Relaxed crystal structures

Na2UW2O10 (P-1), relaxed in r2SCAN:
{"group": "P-1", "cell": {"a": 6.654, "b": 7.554, "c": 8.495, "alpha": 89.95, "beta": 86.31, "gamma": 73.35}, "sites": [["Na", "2i", 0.0888, 0.1058, 0.2991], ["Na", "2i", 0.1029, 0.5944, 0.3038], ["U", "2i", 0.4944, 0.2506, 0.52], ["W", "2i", 0.3322, 0.0449, 0.8639], ["W", "2i", 0.3348, 0.5427, 0.8629], ["O", "2i", 0.0716, 0.1237, 0.8169], ["O", "2i", 0.0762, 0.593, 0.811], ["O", "2i", 0.2094, 0.322, 0.4994], ["O", "2i", 0.2187, 0.8222, 0.467], ["O", "2i", 0.3241, 0.0686, 0.0746], ["O", "2i", 0.3249, 0.5186, 0.0732], ["O", "2i", 0.3437, 0.7904, 0.8597], ["O", "2i", 0.4028, 0.2746, 0.8152], ["O", "2i", 0.4845, 0.9848, 0.6505], ["O", "2i", 0.4895, 0.5219, 0.6504]]}

CaWO4 (C2/c), relaxed in r2SCAN:
{"group": "C2/c", "cell": {"a": 12.133, "b": 5.588, "c": 5.204, "beta": 120.49}, "sites": [["Ca", "4c", 0.25, 0.25, 0], ["W", "4e", 0, 0.1928, 0.25], ["O", "8f", 0.1069, 0.075, 0.1091], ["O", "8f", 0.1144, 0.3951, 0.5114]]}

RbNdW2O8 (C2/c), relaxed in r2SCAN:
{"group": "C2/c", "cell": {"a": 10.822, "b": 10.681, "c": 7.685, "beta": 130.58}, "sites": [["Rb", "4e", 0, 0.1974, 0.25], ["Nd", "4e", 0, 0.7729, 0.25], ["W", "8f", 0.1921, 0.4992, 0.7325], ["O", "8f", 0.0249, 0.3947, 0.9757], ["O", "8f", 0.132, 0.0751, 0.6926], ["O", "8f", 0.1869, 0.4302, 0.4366], ["O", "8f", 0.2326, 0.1563, 0.137]]}
